Relaxed crystal structures

K5Na (P63/mmc), relaxed in r2SCAN:
{"group": "P6_3/mmc", "cell": {"a": 8.663, "c": 13.234}, "sites": [["K", "4f", "1/3", "2/3", 0.0613], ["Na", "2a", 0, 0, 0], ["K", "6h", 0.8333, 0.6666, 0.25]]}

K (P63/mmc), relaxed in r2SCAN:
{"group": "P6_3/mmc", "cell": {"a": 8.789, "c": 14.229}, "sites": [["K", "4f", "1/3", "2/3", 0.0639], ["K", "2a", 0, 0, 0], ["K", "6h", 0.8282, 0.6564, 0.25]]}

KNa (P63/mmc), relaxed in r2SCAN:
{"group": "P6_3/mmc", "cell": {"a": 7.709, "c": 13.029}, "sites": [["K", "4f", "1/3", "2/3", 0.0721], ["K", "2a", 0, 0, 0], ["Na", "6h", 0.8253, 0.6506, 0.25]]}

KBa2 (P63/mmc), relaxed in r2SCAN:
{"group": "P6_3/mmc", "cell": {"a": 8.523, "c": 14.418}, "sites": [["K", "4f", "1/3", "2/3", 0.0635], ["Ba", "2a", 0, 0, 0], ["Ba", "6h", 0.832, 0.664, 0.25]]}

K2Ba (P63/mmc), relaxed in r2SCAN:
{"group": "P6_3/mmc", "cell": {"a": 8.539, "c": 13.656}, "sites": [["Ba", "4f", "1/3", "2/3", 0.0665], ["K", "2a", 0, 0, 0], ["K", "6h", 0.8266, 0.6532, 0.25]]}

K2Ra (P63/mmc), relaxed in r2SCAN:
{"group": "P6_3/mmc", "cell": {"a": 8.62, "c": 14.029}, "sites": [["Ra", "4f", "1/3", "2/3", 0.0651], ["K", "2a", 0, 0, 0], ["K", "6h", 0.8278, 0.6556, 0.25]]}

KHg2 (P63/mmc), relaxed in PBEsol:
{"group": "P6_3/mmc", "cell": {"a": 6.284, "c": 10.025}, "sites": [["K", "4f", "1/3", "2/3", 0.0612], ["Hg", "2a", 0, 0, 0], ["Hg", "6h", 0.8287, 0.6574, 0.25]]}

K2Au3Tl (P63/mmc), relaxed in PBEsol:
{"group": "P6_3/mmc", "cell": {"a": 5.885, "c": 9.675}, "sites": [["K", "4f", "1/3", "2/3", 0.0696], ["Tl", "2a", 0, 0, 0], ["Au", "6h", 0.8272, 0.6544, 0.25]]}

KNa3Ra2 (P63/mmc), relaxed in r2SCAN:
{"group": "P6_3/mmc", "cell": {"a": 7.825, "c": 12.625}, "sites": [["Ra", "4f", "1/3", "2/3", 0.0667], ["K", "2a", 0, 0, 0], ["Na", "6h", 0.8232, 0.6464, 0.25]]}

Na2Ra (P63/mmc), relaxed in r2SCAN:
{"group": "P6_3/mmc", "cell": {"a": 7.505, "c": 12.248}, "sites": [["Ra", "4f", "1/3", "2/3", 0.062], ["Na", "2a", 0, 0, 0], ["Na", "6h", 0.832, 0.664, 0.25]]}

Na2Ra (Fd-3m), relaxed in r2SCAN:
{"group": "Fd-3m", "origin": 2, "cell": {"a": 10.615}, "sites": [["Ra", "8a", 0.125, 0.125, 0.125], ["Na", "16d", 0.5, 0.5, 0.5]]}

Na2Ra (I4/mmm), relaxed in r2SCAN:
{"group": "I4/mmm", "cell": {"a": 4.572, "c": 14.447}, "sites": [["Ra", "2a", 0, 0, 0], ["Na", "4e", 0, 0, 0.3069]]}
